Relaxed point defects in Zr4V4SiGe3 (Pm)

Each is one defect in a periodic cell, named by the atoms that it adds and removes. Nearby atoms may have rearranged, and its site needn't be the most stable one. Unless it was free, the lattice is the bulk crystal's, which may come from another functional.

One Zr vacancy (Ge24Si8V32Zr31, net moment 0.1 μB), relaxed in r2SCAN:
95
Lattice="-0.0136 -7.2212 8.2036 -0.0273 0 16.4072 -13.7334 0 32.814" pbc="T T T"
Ge -1.696 0 5.259
Zr -0.299 -5.413 6.851
Zr -0.306 -1.802 6.856
V -2.61 0 7.749
Ge -1.753 -1.813 9.339
Zr -3.108 0 10.953
V -0.855 -5.418 11.847
V -0.868 -1.808 11.853
Ge -1.705 -3.61 13.458
Ge -1.707 0 13.455
Zr -3.797 -1.809 13.672
Zr -0.319 -5.419 15.06
Zr -0.312 -1.809 15.055
Si -5.116 0 15.265
V -2.629 -3.609 15.944
V -2.631 0 15.94
V -4.308 -5.41 16.838
V -4.31 -1.802 16.832
Ge -1.766 -5.408 17.542
Ge -1.77 -1.804 17.532
Zr -6.515 0 17.726
Zr -3.115 -3.607 19.16
Zr -3.104 0 19.159
Ge -5.196 -5.407 19.363
Ge -5.18 -1.8 19.362
V -0.882 -5.413 20.057
V -0.868 -1.804 20.051
V -6.031 -3.59 20.974
V -6.01 0 20.985
Ge -8.549 0 21.644
Ge -1.719 -3.611 21.661
Zr -3.811 -5.412 21.876
Zr -3.803 -1.807 21.88
Zr -7.168 -1.801 23.261
Si -5.128 -3.611 23.473
Si -5.119 0 23.478
V -2.643 -3.612 24.148
V -9.474 0 24.145
V -4.323 -5.419 25.035
V -4.321 -1.812 25.042
Ge -1.783 -5.417 25.736
Ge -8.621 -1.807 25.737
Zr -6.551 -3.628 25.928
Zr -6.536 0 25.94
Zr -3.128 -3.614 27.364
Zr -9.973 0 27.358
Ge -5.193 -5.421 27.566
Ge -5.209 -1.814 27.566
V -7.734 -5.436 28.243
V -7.737 -1.803 28.253
V -6.045 -3.631 29.177
V -6.038 0 29.18
Ge -8.58 -3.621 29.849
Ge -8.573 0 29.854
Zr -3.817 -5.414 30.084
Zr -10.658 -1.81 30.093
Zr -7.181 -5.42 31.465
Zr -7.189 -1.808 31.46
Si -5.141 -3.61 31.676
Si -11.976 0 31.691
V -9.484 -3.605 32.341
V -9.487 0 32.334
V -11.178 -1.826 33.234
V -11.175 -5.418 33.252
Ge -8.635 -5.414 33.941
Ge -8.672 -1.749 33.961
Zr -6.564 -3.593 34.131
Zr -13.387 0 34.136
Zr -9.987 -3.618 35.559
Ge -12.059 -5.411 35.784
Ge -11.991 -1.74 35.782
V -7.747 -1.785 36.446
V -7.751 -5.418 36.457
V -12.892 -3.582 37.378
V -12.896 0 37.406
Ge -8.594 -3.601 38.052
Zr -10.672 -5.411 38.296
Zr -10.673 -1.794 38.295
Zr -7.202 -5.413 39.663
Si -11.994 -3.598 39.884
Si -11.995 0 39.887
V -9.497 -3.617 40.544
V -11.191 -5.395 41.438
V -11.189 -1.803 41.456
Ge -8.686 -5.472 42.165
Zr -13.393 -3.63 42.369
Zr -13.404 0 42.354
Zr -10.001 -3.603 43.762
Ge -12.004 -5.481 43.986
Ge -12.072 -1.81 43.988
V -12.905 -3.639 45.582
V -12.904 0 45.599
Zr -10.686 -5.428 46.499
Si -12.008 -3.623 48.088
Zr -13.407 -3.592 50.573

One V vacancy (Ge24Si8V31Zr32, net moment 1.7 μB), relaxed in r2SCAN:
95
Lattice="-0.0136 -7.2212 8.2036 -0.0273 0 16.4072 -13.7334 0 32.814" pbc="T T T"
Zr -0.301 -5.416 6.86
Zr -0.31 -1.806 6.855
V -2.615 -0.001 7.743
Ge -1.755 -1.81 9.34
V -0.851 -5.416 11.854
V -0.863 -1.811 11.855
Ge -1.709 -7.219 13.458
Ge -1.709 -3.613 13.458
Ge -1.703 0 13.459
Zr -3.796 -1.801 13.678
Zr -0.322 -5.416 15.064
Zr -0.324 -1.805 15.059
Si -5.115 -0.003 15.288
V -2.628 -3.61 15.947
V -4.304 -5.416 16.835
V -4.306 -1.803 16.84
Ge -1.768 -5.416 17.541
Ge -1.769 -1.801 17.543
Zr -3.11 -7.219 19.163
Zr -3.11 -3.613 19.163
Ge -5.186 -5.416 19.368
Ge -5.191 -1.822 19.359
V -0.877 -5.416 20.059
V -0.876 -1.8 20.058
V -6.017 -3.629 20.993
V -6.028 -0.039 20.975
Ge -1.717 -3.61 21.662
Zr -3.803 -5.416 21.893
Zr -3.809 -1.81 21.881
Zr -7.182 -1.804 23.248
Zr -7.162 -5.416 23.258
Si -5.129 -3.608 23.492
Si -5.127 -0.005 23.477
V -9.475 -0.003 24.128
V -2.641 -7.216 24.154
V -2.641 -3.616 24.154
V -4.32 -1.808 25.044
V -4.331 -5.416 25.06
Ge -1.781 -5.416 25.749
Ge -8.618 -1.8 25.734
Zr -6.546 -7.216 25.954
Zr -6.546 -3.616 25.954
Zr -3.133 -7.216 27.367
Zr -3.133 -3.616 27.367
Ge -5.233 -5.416 27.606
Ge -5.205 -1.788 27.563
V -7.739 -1.739 28.252
V -6.042 -3.571 29.178
Ge -8.552 -7.187 29.81
Ge -8.552 -3.645 29.81
Zr -3.832 -5.416 30.084
Zr -10.638 -1.819 30.087
Zr -7.184 -5.416 31.449
Zr -7.196 -1.806 31.452
Si -5.141 -3.606 31.68
Si -11.979 -0.005 31.677
V -9.489 -3.608 32.332
V -9.494 -0.005 32.34
V -11.18 -5.416 33.246
V -11.17 -1.8 33.252
Ge -8.642 -5.416 33.935
Ge -8.631 -1.811 33.937
Zr -6.55 -7.212 34.132
Zr -6.55 -3.62 34.132
Zr -9.989 -7.22 35.563
Zr -9.989 -3.612 35.563
Zr -9.946 -0.014 35.567
Ge -12.062 -5.416 35.782
Ge -12.049 -1.795 35.781
V -7.748 -5.416 36.453
V -7.753 -1.872 36.455
V -6.044 -7.203 37.4
V -12.888 -3.598 37.392
Ge -8.589 -7.202 38.071
Ge -8.589 -3.629 38.071
Zr -10.684 -5.416 38.287
Zr -10.652 -1.792 38.291
Si -11.992 -3.605 39.881
Si -11.997 -0.005 39.889
V -9.508 -3.606 40.544
V -11.194 -5.416 41.443
V -11.184 -1.811 41.455
Ge -8.664 -5.416 42.116
Zr -13.395 -7.217 42.356
Zr -13.395 -3.614 42.356
Zr -13.403 -0.005 42.352
Zr -9.959 -3.597 43.77
Ge -12.033 -5.416 43.989
Ge -12.063 -1.815 43.984
V -12.907 -7.219 45.601
V -12.907 -3.613 45.601
V -12.902 -0.013 45.596
Zr -10.709 -5.416 46.517
Si -12.01 -3.605 48.092
Zr -13.417 -3.606 50.556

One Ge vacancy (Ge23Si8V32Zr32, net moment 2.1 μB), relaxed in r2SCAN:
95
Lattice="-0.0136 -7.2212 8.2036 -0.0273 0 16.4072 -13.7334 0 32.814" pbc="T T T"
Ge -1.683 0 5.247
Zr -0.3 -5.41 6.851
Zr -0.299 -1.806 6.852
V -2.611 0 7.737
Ge -1.758 -1.805 9.334
Zr -3.102 0 10.956
V -0.864 -5.415 11.845
V -0.866 -1.812 11.852
Ge -1.701 -3.615 13.454
Ge -1.704 0 13.455
Zr -3.794 -1.812 13.683
Zr -0.312 -5.416 15.056
Zr -0.314 -1.811 15.054
Si -5.112 0 15.276
V -2.632 -3.617 15.94
V -2.626 0 15.944
V -4.311 -5.415 16.841
V -4.313 -1.81 16.837
Ge -1.772 -5.416 17.538
Ge -1.774 -1.808 17.535
Zr -6.531 0 17.737
Zr -3.119 -3.61 19.16
Zr -3.112 0 19.156
Ge -5.193 -5.418 19.372
Ge -5.195 -1.801 19.369
V -0.877 -1.807 20.049
V -0.88 -5.41 20.055
V -6.023 -3.608 20.991
V -6.065 0 21.005
Ge -1.715 -3.606 21.658
Zr -3.807 -5.41 21.887
Zr -3.806 -1.803 21.881
Zr -7.179 -1.79 23.236
Zr -7.169 -5.413 23.259
Si -5.133 -3.599 23.477
Si -5.125 0 23.49
V -2.645 -3.605 24.144
V -9.465 0 24.14
V -4.327 -5.411 25.041
V -4.325 -1.807 25.045
Ge -1.787 -5.413 25.738
Ge -8.622 -1.811 25.752
Zr -6.537 -3.606 25.937
Zr -6.538 0 25.932
Zr -3.133 -3.611 27.363
Zr -9.979 0 27.368
Ge -5.209 -5.42 27.572
Ge -5.207 -1.803 27.576
V -7.756 -5.437 28.261
V -7.738 -1.801 28.258
V -6.037 -3.614 29.194
V -6.038 0 29.194
Ge -8.576 -3.623 29.871
Ge -8.574 0 29.867
Zr -3.82 -5.418 30.084
Zr -10.659 -1.811 30.083
Zr -7.193 -5.432 31.439
Zr -7.183 -1.808 31.463
Si -5.147 -3.622 31.681
Si -11.98 0 31.678
V -9.486 -3.616 32.346
V -9.496 0 32.343
V -11.17 -5.41 33.25
V -11.176 -1.805 33.245
Ge -8.64 -1.805 33.931
Ge -8.636 -5.41 33.955
Zr -6.55 -3.615 34.14
Zr -13.392 0 34.143
Zr -9.985 -3.6 35.576
Zr -9.968 0 35.574
Ge -12.06 -5.408 35.781
Ge -12.056 -1.8 35.774
V -7.752 -5.42 36.461
V -7.769 -1.784 36.465
V -12.882 -3.595 37.397
V -12.863 0 37.404
Ge -8.589 -3.599 38.074
Zr -10.673 -5.411 38.287
Zr -10.65 -1.775 38.292
Si -11.982 -3.604 39.874
Si -11.994 0 39.897
V -9.499 -3.605 40.55
V -11.189 -5.416 41.449
V -11.183 -1.811 41.453
Ge -8.654 -5.416 42.135
Zr -13.399 -3.614 42.347
Zr -13.404 0 42.355
Zr -9.999 -3.621 43.779
Ge -12.07 -5.421 43.978
Ge -12.073 -1.813 43.984
V -12.895 -3.627 45.6
V -12.903 0 45.595
Zr -10.664 -5.446 46.495
Si -11.996 -3.618 48.077
Zr -13.413 -3.608 50.551

One Si vacancy (Ge24Si7V32Zr32, net moment 0.4 μB), relaxed in r2SCAN:
95
Lattice="-0.0136 -7.2212 8.2036 -0.0273 0 16.4072 -13.7334 0 32.814" pbc="T T T"
Ge -1.701 0 5.25
Zr -0.312 -1.808 6.842
V -2.59 0 7.734
Ge -1.757 -1.801 9.34
Zr -3.103 0 10.955
V -0.858 -1.795 11.848
V -0.862 -5.416 11.851
Ge -1.7 -3.606 13.453
Ge -1.706 0 13.454
Zr -3.792 -1.807 13.68
Zr -0.326 -5.413 15.045
Zr -0.323 -1.802 15.054
Si -5.112 0 15.275
V -2.614 -3.623 15.94
V -2.625 0 15.947
V -4.304 -5.414 16.841
V -4.307 -1.805 16.84
Ge -1.771 -5.421 17.544
Ge -1.769 -1.811 17.539
Zr -6.525 0 17.742
Zr -3.113 -3.614 19.16
Zr -3.117 0 19.156
Ge -5.193 -5.415 19.373
Ge -5.191 -1.804 19.374
V -0.871 -5.427 20.051
V -0.876 -1.805 20.055
V -6.027 -3.608 20.991
V -6.024 0 20.992
Ge -1.714 -3.615 21.657
Ge -8.56 0 21.654
Zr -3.806 -5.414 21.884
Zr -3.804 -1.809 21.884
Zr -0.336 -5.419 23.257
Zr -7.163 -1.805 23.263
Si -5.12 -3.611 23.482
Si -5.113 0 23.482
V -2.627 -3.598 24.144
V -9.458 0 24.148
V -4.32 -5.416 25.044
V -4.317 -1.807 25.044
Ge -1.783 -5.41 25.743
Ge -8.619 -1.816 25.755
Zr -6.533 -3.616 25.944
Zr -6.53 0 25.942
Zr -3.127 -3.607 27.364
Zr -9.977 0 27.355
Ge -5.205 -5.417 27.578
Ge -5.207 -1.807 27.576
V -7.735 -5.416 28.261
V -7.738 -1.809 28.261
V -6.041 -3.614 29.194
V -6.038 0 29.191
Ge -8.58 -3.62 29.865
Ge -8.575 0 29.864
Zr -3.818 -5.412 30.088
Zr -10.664 -1.805 30.079
Zr -7.177 -5.416 31.467
Zr -7.187 -1.807 31.464
Si -5.134 -3.61 31.685
Si -11.981 0 31.674
V -9.496 -3.606 32.349
V -9.498 0 32.352
V -11.18 -5.421 33.216
V -11.176 -1.804 33.242
Ge -8.633 -5.405 33.958
Ge -8.642 -1.8 33.951
Zr -6.547 -3.606 34.147
Zr -13.393 0 34.138
Zr -9.988 -3.6 35.575
Zr -9.993 0 35.585
Ge -12.058 -5.416 35.781
Ge -12.06 -1.811 35.767
V -7.752 -5.412 36.464
V -7.749 -1.805 36.464
V -12.889 -3.61 37.39
V -12.902 0 37.381
Ge -8.594 -3.601 38.068
Zr -10.677 -5.416 38.282
Zr -10.688 -1.803 38.311
Zr -7.2 -5.414 39.667
Si -12.006 -3.614 39.865
V -9.51 -3.616 40.553
V -11.19 -5.418 41.446
V -11.194 -1.8 41.419
Ge -8.655 -5.421 42.155
Zr -13.402 -3.599 42.339
Zr -13.401 0 42.349
Zr -10.002 -3.621 43.778
Ge -12.074 -5.41 43.971
Ge -12.072 -1.805 43.985
V -12.903 -3.611 45.593
V -12.909 0 45.594
Zr -10.701 -5.419 46.514
Si -12.02 -3.607 48.069
Zr -13.416 -3.622 50.543
